Relaxed structures from a DFT study of Cu at the coincidence interface of Ru(0001) with β-Si3N4(0001)

They can include metastable forms and reference structures, such as a clean host or a free molecule. Learned potentials proposed many of the starting structures, and made any amorphous part.

A slab (CuN96Ru149Si72), relaxed in r2SCAN with the first 67 atoms held:
318
Lattice="13.5215 0 0 -6.7608 11.71 0 0 0 35.77" pbc="T T F"
N 11.282 1.07 15.294
N 2.063 1.39 15.295
N 6.953 1.432 15.294
N 4.525 4.998 15.295
N 0.169 5.326 15.295
N 8.827 5.316 15.28
N -2.257 8.893 15.28
N 2.044 9.211 15.294
N 6.948 9.215 15.28
Si 5.221 1.648 15.429
Si -1.186 2.462 15.429
Si 9.543 3.704 15.356
Si -1.563 5.524 15.421
Si 5.563 6.399 15.421
Si 2.723 7.604 15.429
Si 5.194 9.401 15.356
Si -1.219 10.318 15.356
Si -4.003 11.5 15.421
N 4.496 0.027 15.486
N -2.228 3.9 15.486
N 4.488 7.787 15.486
N 9.013 0.001 16.692
Si 10.805 0.17 16.692
Si 7.971 1.469 16.692
N 8.974 2.833 16.679
N 2.252 3.904 16.69
Si 8.375 6.158 16.708
N -4.508 7.808 16.66
Si -2.761 8.08 16.708
Si 7.904 9.185 16.708
Si 1.502 10.075 16.692
N -0.181 10.261 16.679
N 4.724 10.329 16.679
Si 1.597 2.174 16.758
N -0.166 2.264 16.848
N 4.882 2.631 16.848
Si 4.079 4.202 16.758
Si 1.082 5.337 16.758
N 2.041 6.818 16.848
N -2.109 6.414 16.856
N 6.606 6.427 16.856
N -4.501 10.583 16.856
Ru -3.128 5.488 18.645
Ru 6.313 7.772 18.645
Ru -3.189 10.163 18.645
Ru 2.24 0.791 18.666
Ru -0.457 0.888 18.69
Ru 6.22 3.066 18.69
Ru 9.002 3.11 18.708
Ru 4.955 5.45 18.666
Ru 7.588 5.405 18.734
Ru -0.438 5.472 18.666
Ru -1.716 7.775 18.734
Ru 0.995 7.76 18.69
Ru -0.434 10.147 18.708
Ru -5.877 10.243 18.734
Ru 4.95 10.166 18.708
Ru 4.944 0.763 18.763
Ru 3.578 3.05 18.85
Ru -1.814 3.144 18.763
Ru 0.849 3.183 18.85
Ru 2.329 5.48 18.85
Ru -4.508 7.808 18.815
Ru 3.627 7.806 18.763
Ru 7.614 0.785 18.866
Ru 10.392 0.82 18.866
Ru 2.272 10.108 18.866
N 4.504 0.002 6.5
N -2.253 3.906 6.5
N 4.506 7.806 6.5
N 11.256 1.063 6.7
N 2.05 1.436 6.706
N 6.972 1.413 6.7
N 4.492 4.963 6.706
N 0.216 5.314 6.706
N 8.81 5.338 6.694
N -2.267 8.867 6.694
N 2.051 9.238 6.7
N 6.976 9.219 6.694
Si 2.809 0.046 6.945
Si 5.39 1.449 6.946
Si 12.079 2.415 6.945
Si 9.569 3.949 6.933
Si -1.367 5.352 6.945
Si 5.316 6.315 6.945
Si 2.81 7.849 6.946
Si 5.393 9.256 6.933
Si -1.444 10.219 6.934
Si 10.763 0.187 8.049
Si 7.978 1.423 8.049
Si 8.298 6.202 8.046
Si -2.76 7.992 8.046
Si 7.98 9.23 8.046
Si 1.539 10.103 8.049
N 9.013 0.001 8.078
Si 1.538 2.298 8.058
N 9.059 2.851 8.14
N 2.252 3.905 8.088
Si 4.001 4.089 8.058
Si 1.219 5.327 8.058
N -4.508 7.808 8.072
N 4.697 10.246 8.14
N -0.238 10.326 8.14
N 4.696 2.439 8.155
N -0.238 2.521 8.155
N -2.064 6.343 8.151
N 6.522 6.423 8.151
N 2.3 6.753 8.155
N -4.462 10.658 8.151
N 4.505 0.001 9.553
N 11.295 1.003 9.569
N 1.978 1.428 9.576
N 7.005 1.476 9.569
Si 5.247 1.623 9.623
Si -1.221 2.452 9.623
Si 9.491 3.737 9.607
N -2.255 3.905 9.553
N 4.534 4.905 9.576
N 8.739 5.332 9.563
N 0.245 5.381 9.576
Si -1.512 5.526 9.621
Si 5.539 6.354 9.621
Si 2.731 7.639 9.623
N 4.507 7.807 9.553
N -2.227 8.808 9.563
N 1.98 9.234 9.569
N 7.006 9.283 9.563
Si 5.249 9.43 9.606
Si -1.222 10.257 9.607
Si -4.03 11.543 9.621
N 9.013 0.001 11.02
Si 10.769 0.186 11.005
Si 7.976 1.429 11.005
Si 1.534 2.293 11.014
N -0.229 2.471 11.05
N 9.012 2.867 11.027
N 2.252 3.905 11.025
Si 4.007 4.088 11.014
Si 1.216 5.333 11.014
Si 8.294 6.198 10.999
N -2.025 6.376 11.047
N 6.531 6.373 11.047
N 2.252 6.77 11.05
N -4.508 7.808 11.005
Si -2.754 7.99 10.999
Si 7.979 9.236 10.999
Si 1.534 10.099 11.005
N -0.229 10.277 11.027
N 4.735 10.279 11.027
N -4.51 10.675 11.047
N 4.735 2.473 11.05
N 8.77 5.327 12.441
N -2.238 8.838 12.441
N 6.986 9.259 12.441
N 4.503 0.003 12.498
N 11.29 1.031 12.45
N 2.009 1.421 12.459
N 6.984 1.457 12.45
Si 5.223 1.619 12.501
Si -1.212 2.475 12.501
Si 9.512 3.72 12.467
N -2.252 3.906 12.498
N 4.525 4.935 12.459
N 0.224 5.358 12.459
Si -1.535 5.52 12.497
Si 5.546 6.377 12.497
Si 2.747 7.62 12.501
N 4.506 7.804 12.498
N 2.006 9.225 12.45
Si 5.224 9.419 12.467
Si -1.218 10.284 12.467
Si -4.013 11.526 12.497
N 9.013 0.001 13.917
Si 10.776 0.182 13.882
Si 7.976 1.437 13.882
Si 1.537 2.287 13.895
N -0.219 2.465 13.943
N 4.735 2.485 13.944
N 9.019 2.867 13.894
N 2.252 3.905 13.923
Si 4.011 4.094 13.895
Si 1.209 5.333 13.895
Si 8.296 6.196 13.873
N -2.031 6.381 13.94
N 6.539 6.376 13.94
N 2.241 6.765 13.944
N -4.508 7.808 13.895
Si -2.753 7.993 13.873
Si 7.975 9.235 13.873
Si 1.528 10.094 13.882
N -0.233 10.283 13.894
N 4.732 10.273 13.894
N -4.511 10.667 13.94
Ru 0.915 1.538 20.808
Ru 3.591 1.501 20.829
Ru 6.286 1.567 20.815
Ru 11.733 1.575 20.817
Ru -0.493 3.943 20.837
Ru 4.968 3.927 20.808
Ru 7.647 3.889 20.795
Ru 10.341 3.921 20.768
Ru 0.873 6.242 20.807
Ru 9.008 6.202 20.79
Ru 3.661 6.262 20.828
Ru -3.118 8.605 20.791
Ru -0.434 8.585 20.795
Ru 2.259 8.563 20.817
Ru 4.982 8.601 20.769
Ru 7.627 8.611 20.791
Ru -1.807 10.896 20.768
Ru 6.304 10.945 20.792
Ru 8.99 1.58 20.887
Ru 2.25 3.903 20.853
Ru -1.828 6.236 20.872
Ru 6.312 6.27 20.872
Ru -4.493 10.913 20.878
Ru 0.893 10.898 20.888
Ru 3.633 10.938 20.897
Ru 2.248 0.779 22.946
Ru 0.887 3.119 22.949
Ru 3.618 3.113 22.948
Ru -0.457 5.474 22.948
Ru 2.256 5.485 22.947
Ru 4.962 5.467 22.945
Ru 7.665 5.463 22.94
Ru 10.347 5.462 22.946
Ru -1.802 7.814 22.941
Ru 6.311 7.825 22.947
Ru 7.654 10.149 22.941
Ru 4.962 0.767 22.965
Ru 7.644 0.779 22.957
Ru 10.365 0.8 22.959
Ru 13.067 0.783 22.97
Ru 6.306 3.119 22.953
Ru 9.01 3.147 22.953
Ru 11.695 3.131 22.963
Ru -4.509 7.808 22.959
Ru 0.905 7.811 22.954
Ru 3.615 7.82 22.965
Ru -3.143 10.142 22.951
Ru -0.472 10.14 22.956
Ru 2.264 10.142 22.961
Ru 4.978 10.139 22.955
Ru 0.895 1.56 25.081
Ru 3.602 1.564 25.107
Ru 6.306 1.563 25.123
Ru 9.01 1.565 25.112
Ru 11.727 1.56 25.083
Ru -0.451 3.906 25.108
Ru 2.254 3.904 25.085
Ru 4.954 3.906 25.112
Ru 7.657 3.906 25.108
Ru 10.358 3.907 25.109
Ru -1.809 6.246 25.114
Ru 0.9 6.242 25.11
Ru 3.602 6.244 25.116
Ru 6.309 6.248 25.116
Ru 9.012 6.246 25.11
Ru -3.155 8.586 25.101
Ru -0.454 8.585 25.111
Ru 2.25 8.582 25.113
Ru 4.962 8.588 25.111
Ru 7.66 8.588 25.101
Ru -4.508 10.927 25.116
Ru -1.805 10.926 25.112
Ru 0.9 10.927 25.114
Ru 3.605 10.931 25.115
Ru 6.314 10.936 25.081
Cu -0.451 0.779 27.202
Ru 2.254 0.782 27.235
Ru 7.682 0.78 27.244
Ru 10.364 0.781 27.239
Ru 0.899 3.123 27.238
Ru 3.603 3.12 27.244
Ru 9.011 3.122 27.244
Ru 11.715 3.124 27.248
Ru 2.241 5.446 27.244
Ru 10.373 5.448 27.247
Ru -0.454 5.468 27.235
Ru 4.956 5.463 27.241
Ru 7.66 5.464 27.244
Ru -1.814 7.804 27.24
Ru 0.904 7.801 27.249
Ru 6.311 7.81 27.245
Ru -3.154 10.143 27.244
Ru 2.248 10.146 27.243
Ru 4.956 10.148 27.239
Ru 7.664 10.143 27.238
Ru -0.452 10.153 27.242
Ru 4.934 0.778 27.254
Ru 6.306 3.125 27.253
Ru 3.615 7.824 27.254
Ru 9.002 7.825 27.257
Ru 0.906 1.568 29.288
Ru 3.583 1.562 29.296
Ru 6.309 1.553 29.281
Ru 9.034 1.563 29.297
Ru 11.711 1.565 29.287
Ru -0.455 3.915 29.269
Ru 2.242 3.88 29.287
Ru 4.966 3.909 29.291
Ru 7.648 3.912 29.291
Ru 10.372 3.884 29.294
Ru -1.802 6.247 29.296
Ru 0.9 6.246 29.291
Ru 6.306 6.226 29.296
Ru 3.595 6.251 29.279
Ru 9.02 6.25 29.281
Ru -3.152 8.585 29.294
Ru -0.454 8.588 29.281
Ru 2.245 8.582 29.291
Ru 4.971 8.606 29.295
Ru 7.648 8.605 29.297
Ru -4.502 10.928 29.276
Ru -1.804 10.923 29.292
Ru 0.898 10.926 29.293
Ru 3.594 10.927 29.271
Ru 6.309 10.914 29.285
